Relaxed surfaces of SiO2 (Cm)

Miller indices refer to the conventional cell with roughly a = 10.3 Å, b = 15.0 Å, c = 8.9 Å, beta = 105.4°. A slab's termination, or an adsorbate's site, needn't be the most stable one. Unless it was free, the lattice is the bulk crystal's, which may come from another functional.

A (111) slab (96 O and 48 Si atoms), relaxed in r2SCAN with the first 50 atoms held:
144
Lattice="13.7409 0 0 -2.4913 18.1712 0 0 0 24.6458" pbc="T T F"
O 6.012 4.447 10.504
O 4.766 13.532 10.504
Si 4.87 7.924 10.616
Si 3.624 17.01 10.616
O 9.428 3.633 10.779
O 8.182 12.718 10.779
O 11.927 7.576 10.935
O 10.681 16.661 10.935
Si 4.742 3.567 10.987
Si 3.497 12.652 10.987
O 1.771 6.001 11.111
O 0.526 15.086 11.111
O 6.707 0.186 11.251
O 5.461 9.271 11.251
O 5.257 2.313 11.84
O 4.09 7.09 11.763
O 4.012 11.399 11.84
O 2.844 16.176 11.763
O 3.769 4.47 11.904
O 2.523 13.555 11.904
Si 3.046 5.899 12.097
Si 1.8 14.985 12.097
Si 6.491 1.387 12.307
Si 9.176 3.123 12.28
Si 5.245 10.473 12.307
Si 7.931 12.209 12.28
O 7.84 2.246 12.366
Si 11.425 7.741 12.447
O 6.594 11.332 12.366
Si 10.18 16.827 12.447
O 11.955 0.093 12.615
O 10.71 9.178 12.615
O 10.449 2.235 12.718
O 9.203 11.321 12.718
O 10.374 6.562 12.796
O 9.128 15.648 12.796
O 9.01 4.373 13.284
O 7.765 13.459 13.284
O -1.046 7.648 13.441
O -2.292 16.733 13.441
Si 10.983 0.977 13.552
O 2.549 6.038 13.613
Si 9.737 10.062 13.552
O 1.303 15.123 13.613
O 6.128 0.799 13.756
O 4.882 9.885 13.756
Si 9.607 5.709 13.935
Si 8.361 14.794 13.935
O 9.726 0.08 14.035
O 8.481 9.166 14.035
O 0.514 9.857 5.442
Si 1.146 9.743 6.802
O 2.528 16.074 7.008
O 3.754 6.536 7.272
O 2.287 8.716 7.265
O 2.092 13.193 7.361
O 3.329 3.827 7.463
Si 4.277 5.089 7.571
Si 2.764 14.605 7.698
Si 1.311 0.084 7.912
O 0.286 17.437 7.938
O 1.056 10.83 7.995
O 9.693 3.642 8.139
O 5.757 5.054 8.066
O 8.568 12.823 8.127
Si 2.833 7.563 8.228
O 4.267 14.478 8.196
Si 1.673 16.763 8.25
O 12.309 7.507 8.309
O 1.882 1.578 8.495
Si 1.51 12.229 8.591
O -2.304 17.245 8.603
O 1.634 6.61 8.666
Si 2.578 3.018 8.787
O 1.38 15.174 8.806
O 1.505 4.06 9.325
O 8.125 5.469 9.332
O 0.25 12.978 9.309
O 6.887 14.581 9.348
Si 9.539 4.551 9.406
O 3.766 8.164 9.399
Si 8.348 13.694 9.386
O 9.602 14.941 9.401
O -1.443 15.012 9.423
O 2.589 17.418 9.384
Si 6.576 5.549 9.482
Si 5.308 14.677 9.508
Si 10.896 15.911 9.524
O 10.645 5.711 9.635
Si 11.97 6.643 9.573
O 2.684 12.118 9.682
Si 0.039 14.521 9.697
O 3.87 2.941 9.753
Si 1.025 5.565 9.756
O -0.538 5.562 9.887
O 6.022 7.011 9.91
O 4.851 16.143 10.039
O 8.385 6.581 14.563
O 7.162 15.67 14.584
O 11.876 1.578 14.776
Si -0.496 8.252 14.8
O 10.625 10.717 14.772
Si -1.75 17.38 14.794
Si 2.316 6.748 15.047
Si 1.089 15.898 15.013
O 0.609 0.767 15.076
O 0.975 7.754 15.093
Si 7.96 8.06 15.085
O -0.645 9.833 15.095
O -0.29 16.813 15.089
Si 6.726 17.157 15.092
O 10.636 5.401 15.205
O 3.651 7.696 15.191
Si 4.838 8.943 15.179
O 9.419 14.491 15.198
O 2.411 16.801 15.189
O 5.138 17.257 15.249
Si 3.63 18.072 15.191
O 6.374 8.184 15.254
O 11.871 7.704 15.712
O 10.654 16.794 15.72
Si 13.164 1.687 15.765
Si 11.886 10.682 15.774
O 0.521 14.566 15.944
O 0.032 3.132 16.004
O 1.771 5.492 15.961
O -1.213 12.161 16.094
Si 11.571 6.099 16.313
O 9.057 8.402 16.333
Si 10.293 15.235 16.317
O 7.819 17.501 16.34
O 5.891 0.79 16.436
O 4.6 9.884 16.401
O 12.959 5.457 16.585
Si -0.675 13.65 16.576
O 11.672 14.518 16.652
Si 0.638 4.556 16.777
Si 10.588 8.335 16.797
Si 9.35 17.491 16.807
O 12.566 0.736 17.055
O 11.285 9.788 17.061
O 10.771 6.882 17.548
O 9.529 16.013 17.554
O 1.026 4.226 18.231

A (001) slab (48 O and 24 Si atoms), relaxed in r2SCAN+rVV10 with the first 36 atoms held:
72
Lattice="9.109 0 0 -3.3834 8.4573 0 0 0 30.287" pbc="T T F"
O 7.306 0.81 10.961
O -1.961 7.084 10.961
Si 2.984 1.654 12.316
Si 0.427 3.385 12.316
O 1.96 2.895 12.433
Si 7.809 0.809 12.495
Si -2.149 7.551 12.495
O 5.442 8.038 12.741
O 2.258 0.302 12.827
O -0.559 2.209 12.827
O 4.269 1.947 13.222
O 0.222 4.687 13.222
O 6.548 0.632 13.469
O -1.845 6.314 13.469
Si 5.418 1.484 14.248
Si -0.635 5.581 14.248
O 6.065 2.818 14.867
O 0.364 6.678 14.867
O 4.814 0.569 15.42
O -1.26 4.68 15.42
Si 6.901 3.539 16.035
Si 0.722 7.722 16.035
O 7.852 2.486 16.792
O -0.608 8.214 16.792
O 5.858 4.184 17.081
O 1.709 6.993 17.081
O 7.197 0.049 17.492
O -2.628 6.7 17.492
O 0.587 0.867 17.663
Si 8.152 1.305 17.826
O 3.987 5.89 17.785
Si -1.816 8.054 17.826
Si 5.539 5.479 17.971
Si 3.03 7.178 17.971
O 7.884 1.808 19.338
O -1.249 7.991 19.338
O 6.229 2.855 6.96
O 0.337 6.844 6.96
Si 5.595 1.759 7.784
Si -0.445 5.849 7.784
O 4.068 1.662 8.215
O 0.032 4.394 8.215
O 6.397 0.578 8.536
O -1.84 6.154 8.536
O 1.986 0.249 8.979
O -0.507 1.937 8.979
O 1.941 2.867 9.132
O 5.26 7.77 9.222
Si 2.869 1.556 9.274
Si 0.38 3.242 9.274
Si 7.751 0.646 9.416
Si -2.279 7.436 9.416
O 3.465 1.483 10.779
O 0.09 3.767 10.779
O 5.812 5.127 19.519
O 2.601 7.301 19.519
Si 8.247 1.412 20.867
Si -1.752 8.181 20.867
O 0.703 1.038 20.956
Si 5.589 5.605 21.047
Si 3.128 7.271 21.047
O 7.367 0.149 21.324
O 4.04 5.967 21.309
O -2.598 6.895 21.324
O 7.956 2.643 21.847
O -0.501 8.369 21.847
O 6.07 4.399 22.001
O 1.829 7.27 22.001
Si 4.318 0.049 22.515
Si -1.559 4.028 22.515
O 4.821 1.212 23.337
O -0.665 4.926 23.337

A (20-1) slab (120 O and 60 Si atoms), relaxed in r2SCAN+rVV10 with the first 72 atoms held:
180
Lattice="11.7386 0 0 2.0447 11.5592 0 0 0 38.0206" pbc="T T F"
O 5.691 4.773 14.396
O 9.646 8.089 14.429
O 7.717 3.241 15.006
Si 10.626 6.922 14.957
O 4.536 7.035 15.006
Si 8.667 9.258 14.957
O 9.179 1.043 15.11
O 2.626 8.857 15.11
Si 9.21 2.649 15.177
O 12.116 7.513 15.168
Si 4.213 8.608 15.177
O 9.509 10.622 15.168
O 12.099 10.147 15.352
Si 12.899 8.802 15.748
Si 10.915 11.168 15.748
O 10.068 6.341 16.355
O 7.998 8.809 16.355
O 9.799 3.16 16.58
O 4.818 9.099 16.58
O 13.013 8.694 17.358
O 10.828 11.3 17.358
Si 9.993 6.403 17.966
Si 8.046 8.725 17.966
Si 9.807 3.355 18.174
Si 5.012 9.073 18.174
O 8.76 7.346 18.413
O 9.77 4.925 18.543
O 6.551 8.763 18.543
O 11.375 6.998 18.552
O 8.872 9.982 18.552
O 11.165 2.696 18.729
O 4.599 10.524 18.729
O 8.519 2.652 18.829
O 4.095 7.927 18.829
Si 12.291 8.311 18.755
Si 10.325 10.655 18.755
O 1.553 1.302 19.289
O 11.382 9.545 19.256
Si 2.534 0.135 19.817
Si 0.574 2.471 19.817
O 8.182 0.248 19.867
O 1.67 8.014 19.867
O 4.023 0.727 20.028
Si 7.859 1.822 20.037
O 6.272 2.07 19.97
O 1.416 3.835 20.028
O 3.131 5.815 19.97
Si 3.163 7.422 20.037
O 4.007 3.36 20.212
Si 4.806 2.016 20.609
Si 2.822 4.382 20.609
O 11.644 2.023 21.215
O 4.02 11.113 21.215
O 8.464 2.312 21.44
O 3.751 7.932 21.44
O 4.921 1.907 22.218
O 2.735 4.513 22.218
Si 11.692 1.938 22.826
Si 3.945 11.175 22.826
Si 8.658 2.286 23.034
Si 3.759 8.128 23.034
O 0.667 0.56 23.274
O 3.282 0.211 23.412
O 10.197 1.976 23.404
O 0.78 3.195 23.412
O 3.722 9.697 23.404
Si 4.198 1.524 23.615
O 8.245 3.738 23.589
Si 2.232 3.869 23.615
O 5.117 7.468 23.589
O 7.741 1.141 23.69
O 2.472 7.424 23.69
O 3.895 10.538 7.74
O 12.184 7.08 7.94
O 9.541 0.242 8.228
O 5 1.082 9.005
Si 3.043 10.404 9.004
O 1.769 4.962 9.065
Si 12.204 5.927 9.116
Si 12.341 8.278 9.091
O 1.888 9.194 9.075
O 11.003 9.228 9.107
O 9.103 10.958 9.084
Si 7.562 11.171 9.104
O 10.923 4.952 9.212
O 6.57 9.992 9.238
Si 10.747 10.806 9.228
Si 10.443 0.787 9.545
O 3.867 3.395 9.512
O 0.168 0.185 9.566
O 10.503 2.372 9.789
Si 4.878 2.306 10.099
Si 2.932 4.59 10.097
Si 10.252 3.9 10.24
O 8.662 4.146 10.226
O 6.369 2.862 10.31
O 12.3 7.106 10.287
O 5.541 7.881 10.257
O 4.001 10.064 10.349
O 3.846 5.884 10.37
Si 5.463 9.474 10.389
O 6.447 5.468 10.508
O 11.395 11.532 10.555
Si 7.221 4.117 10.895
Si 5.245 6.458 10.914
O 4.358 1.61 11.456
O 2.287 4.062 11.478
O 10.857 4.198 11.705
O 6.209 9.976 11.735
O 7.347 3.964 12.499
O 5.185 6.577 12.525
Si 4.296 1.663 13.085
Si 2.347 3.987 13.089
Si 11.052 4.296 13.298
Si 6.161 10.166 13.33
O 3.071 2.608 13.532
O 5.695 2.248 13.633
O 4.081 0.186 13.664
O 0.859 4.022 13.678
O 3.196 5.235 13.656
Si 6.614 3.555 13.885
O 10.634 5.753 13.851
Si 4.648 5.896 13.889
O 7.515 9.504 13.883
O 10.15 3.156 13.982
O 4.876 9.456 13.978
O 3.297 2.761 24.122
O 7.137 6.006 24.244
O 7.338 8.587 24.536
Si 6.307 7.337 24.635
O 5.328 1.188 24.711
Si 8.21 4.901 24.682
O 2.122 5.015 24.718
O 9.689 5.571 24.842
Si 6.831 0.648 24.923
O 8.968 10.594 24.921
Si 1.91 6.603 24.959
O 12.022 6.839 25
Si 10.546 6.731 25.54
O 9.768 8.126 25.512
Si 8.512 9.167 25.473
O 7.785 4.304 26.115
O 5.715 7.27 26.124
O 7.385 1.211 26.329
O 2.582 6.99 26.317
O 2.683 9.33 27.015
O 8.009 9.304 26.995
O 11.563 1.832 27.063
O 10.679 6.278 27.203
O 4.167 0.119 27.624
Si 7.277 4.484 27.633
Si 5.492 6.841 27.666
O 5.893 5.269 27.77
Si 2.635 7.811 27.823
Si 7.556 1.531 27.895
O 12.47 4.254 27.991
Si 0.748 2.638 28.177
Si 10.685 1.136 28.312
O 9.107 1.381 28.286
O 2.284 2.12 28.27
O 7.107 3.033 28.266
Si 12.005 5.745 28.329
O 4.062 7.108 28.263
O 8.446 5.31 28.42
O 1.33 6.863 28.38
Si 2.561 10.161 28.419
O 6.578 7.664 28.545
Si 7.781 8.704 28.471
O 12.976 11.123 28.469
Si 2.943 0.666 28.616
Si 9.614 6.356 28.608
O 3.809 11.158 28.741
O 6.614 0.585 28.795
O 9.136 7.853 28.871
Si 7.2 11.496 28.958
O 2.478 8.816 29.283
O 11.521 2.085 29.401
O 7.494 9.965 29.423
O 10.856 5.823 29.499
O 4.008 0.668 29.899
